Relaxed crystal structures

Y6C2N (C2/m), relaxed in r2SCAN+D4:
{"group": "C2/m", "cell": {"a": 15.848, "b": 3.572, "c": 7.312, "beta": 105.36}, "sites": [["Y", "4i", 0.1592, 0, 0.0965], ["Y", "4i", 0.1719, 0, 0.5674], ["Y", "4i", 0.4944, 0, 0.7685], ["C", "4i", 0.3358, 0, 0.6711], ["N", "2a", 0, 0, 0]]}

VSe5 (Cmcm), relaxed in r2SCAN+D4:
{"group": "Cmcm", "cell": {"a": 3.556, "b": 13.547, "c": 11.988}, "sites": [["V", "4c", 0, 0.1846, 0.25], ["Se", "4c", 0, 0.8226, 0.25], ["Se", "8f", 0, 0.2836, 0.0662], ["Se", "8f", 0, 0.4283, 0.6548]]}

UBr3F (C2/m), relaxed in r2SCAN+D4:
{"group": "C2/m", "cell": {"a": 11.122, "b": 8.829, "c": 6.188, "beta": 102.25}, "sites": [["U", "4i", 0.2002, 0, 0.4257], ["Br", "4i", 0.0783, 0, 0.7829], ["Br", "8j", 0.1289, 0.3036, 0.2775], ["F", "4i", 0.3147, 0, 0.2161]]}

UBr3F (C2/m), relaxed in r2SCAN+D4:
{"group": "C2/m", "cell": {"a": 10.069, "b": 8.804, "c": 7.152, "beta": 106.23}, "sites": [["U", "4i", 0.1776, 0, 0.4394], ["F", "4i", 0.0737, 0, 0.6696], ["Br", "8j", 0.1032, 0.3063, 0.3167], ["Br", "4i", 0.2641, 0, 0.1199]]}

UNBr (R-3m), relaxed in r2SCAN+D4:
{"group": "R-3m", "cell": {"a": 3.833, "c": 30.534}, "sites": [["U", "6c", 0, 0, 0.1202], ["N", "6c", 0, 0, 0.1958], ["Br", "6c", 0, 0, 0.3857]]}

UBr3F (C2/m), relaxed in r2SCAN+rVV10:
{"group": "C2/m", "cell": {"a": 11.069, "b": 8.808, "c": 5.954, "beta": 102.51}, "sites": [["U", "4i", 0.2017, 0, 0.4136], ["Br", "4i", 0.0825, 0, 0.7896], ["Br", "8j", 0.127, 0.3043, 0.2726], ["F", "4i", 0.3242, 0, 0.2105]]}
